Relaxed surfaces of Sc5O13Ba3La2 (P4/mmm)

Miller indices refer to the conventional cell with roughly a = 4.1 Å, c = 20.1 Å. A slab's termination, or an adsorbate's site, needn't be the most stable one. Unless it was free, the lattice is the bulk crystal's, which may come from another functional.

A (001) slab with BaO beyond the crystal's formula (Ba4La2O14Sc5), relaxed in r2SCAN:
25
Lattice="4.1017 0 0 0 4.1017 0 0 0 36.0431" pbc="T T F"
O 0 0 7.914
Ba 2.051 2.051 7.999
Sc 0 0 9.863
O 2.051 0 10.236
O 0 2.051 10.236
La 2.051 2.051 11.916
O 2.051 0 13.362
O 0 2.051 13.362
Sc 0 0 13.887
O 0 0 15.82
Ba 2.051 2.051 16.134
Sc 0 0 18.022
O 2.051 0 18.022
O 0 2.051 18.022
Ba 2.051 2.051 19.909
O 0 0 20.223
Sc 0 0 22.156
O 2.051 0 22.681
O 0 2.051 22.681
La 2.051 2.051 24.127
O 2.051 0 25.807
O 0 2.051 25.807
Sc 0 0 26.18
Ba 2.051 2.051 28.044
O 0 0 28.129

A (001) slab with Ba2 beyond the crystal's formula (Ba8La4O26Sc10), relaxed in r2SCAN:
48
Lattice="5.8007 0 0 0 5.8007 0 0 0 36.0431" pbc="T T F"
O 0 0 7.895
Ba 2.9 0 8.069
Ba 0 2.9 8.069
Sc 0 0 9.828
Sc 2.9 2.9 10.022
O 1.446 1.446 10.194
O 4.355 1.446 10.194
O 1.446 4.355 10.194
O 4.355 4.355 10.194
La 2.9 0 11.938
La 0 2.9 11.938
O 1.439 1.439 13.368
O 4.362 1.439 13.368
O 1.439 4.362 13.368
O 4.362 4.362 13.368
Sc 0 0 13.911
Sc 2.9 2.9 13.854
O 0 0 15.836
O 2.9 2.9 15.8
Ba 2.9 0 16.136
Ba 0 2.9 16.136
Sc 0 0 18.034
O 1.45 1.45 18.022
O 4.351 1.45 18.022
Sc 2.9 2.9 18.009
O 1.45 4.351 18.022
O 4.351 4.351 18.022
Ba 2.9 0 19.907
Ba 0 2.9 19.907
O 0 0 20.243
O 2.9 2.9 20.207
Sc 2.9 2.9 22.132
Sc 0 0 22.189
O 1.461 1.461 22.675
O 4.339 1.461 22.675
O 1.461 4.339 22.675
O 4.339 4.339 22.675
La 2.9 0 24.105
La 0 2.9 24.105
O 1.454 1.454 25.849
O 4.346 1.454 25.849
O 1.454 4.346 25.849
O 4.346 4.346 25.849
Sc 0 0 26.021
Sc 2.9 2.9 26.215
Ba 2.9 0 27.974
Ba 0 2.9 27.974
O 2.9 2.9 28.149

A (001) slab with Ba2La2Sc3O8 beyond the crystal's formula (Ba5La4O21Sc8), relaxed in r2SCAN:
38
Lattice="4.1017 0 0 0 4.1017 0 0 0 48.2399" pbc="T T F"
La 2.051 2.051 7.995
O 2.051 0 9.352
O 0 2.051 9.352
Sc 0 0 9.848
O 0 0 11.79
Ba 2.051 2.051 12.151
Sc 0 0 14.018
O 2.051 0 14.008
O 0 2.051 14.008
Ba 2.051 2.051 15.918
O 0 0 16.205
Sc 0 0 18.147
O 2.051 0 18.649
O 0 2.051 18.649
La 2.051 2.051 20.103
O 2.051 0 21.799
O 0 2.051 21.799
Sc 0 0 22.108
O 0 0 24.12
Ba 2.051 2.051 24.12
Sc 0 0 26.132
O 2.051 0 26.441
O 0 2.051 26.441
La 2.051 2.051 28.136
O 2.051 0 29.591
O 0 2.051 29.591
Sc 0 0 30.093
O 0 0 32.034
Ba 2.051 2.051 32.321
Sc 0 0 34.222
O 2.051 0 34.232
O 0 2.051 34.232
Ba 2.051 2.051 36.088
O 0 0 36.45
Sc 0 0 38.392
O 2.051 0 38.888
O 0 2.051 38.888
La 2.051 2.051 40.245

A (001) slab with Ba2ScO2 beyond the crystal's formula (Ba5La2O15Sc6), relaxed in r2SCAN:
28
Lattice="4.1017 0 0 0 4.1017 0 0 0 39.8181" pbc="T T F"
Ba 2.051 2.051 7.935
O 2.051 0 9.741
O 0 2.051 9.741
Sc 0 0 9.964
Ba 2.051 2.051 11.853
O 0 0 12.006
Sc 0 0 14.01
O 2.051 0 14.374
O 0 2.051 14.374
La 2.051 2.051 15.93
O 2.051 0 17.589
O 0 2.051 17.589
Sc 0 0 17.883
O 0 0 19.909
Ba 2.051 2.051 19.909
Sc 0 0 21.935
O 2.051 0 22.23
O 0 2.051 22.23
La 2.051 2.051 23.888
O 2.051 0 25.444
O 0 2.051 25.444
Sc 0 0 25.808
O 0 0 27.812
Ba 2.051 2.051 27.965
Sc 0 0 29.854
O 2.051 0 30.078
O 0 2.051 30.078
Ba 2.051 2.051 31.883

A (001) slab with Ba4La2Sc5O12 beyond the crystal's formula (Ba7La4O25Sc10), relaxed in r2SCAN:
46
Lattice="4.1017 0 0 0 4.1017 0 0 0 56.2862" pbc="T T F"
Ba 2.051 2.051 8.12
Sc 0 0 9.979
O 2.051 0 10.135
O 0 2.051 10.135
La 2.051 2.051 11.95
O 2.051 0 13.383
O 0 2.051 13.383
Sc 0 0 13.868
O 0 0 15.815
Ba 2.051 2.051 16.109
Sc 0 0 17.997
O 2.051 0 18.017
O 0 2.051 18.017
Ba 2.051 2.051 19.882
O 0 0 20.224
Sc 0 0 22.15
O 2.051 0 22.688
O 0 2.051 22.688
La 2.051 2.051 24.114
O 2.051 0 25.821
O 0 2.051 25.821
Sc 0 0 26.135
O 0 0 28.143
Ba 2.051 2.051 28.143
Sc 0 0 30.151
O 2.051 0 30.465
O 0 2.051 30.465
La 2.051 2.051 32.172
O 2.051 0 33.599
O 0 2.051 33.599
Sc 0 0 34.136
O 0 0 36.063
Ba 2.051 2.051 36.404
Sc 0 0 38.289
O 2.051 0 38.27
O 0 2.051 38.27
Ba 2.051 2.051 40.177
O 0 0 40.471
Sc 0 0 42.419
O 2.051 0 42.903
O 0 2.051 42.903
La 2.051 2.051 44.336
O 2.051 0 46.151
O 0 2.051 46.151
Sc 0 0 46.307
Ba 2.051 2.051 48.166
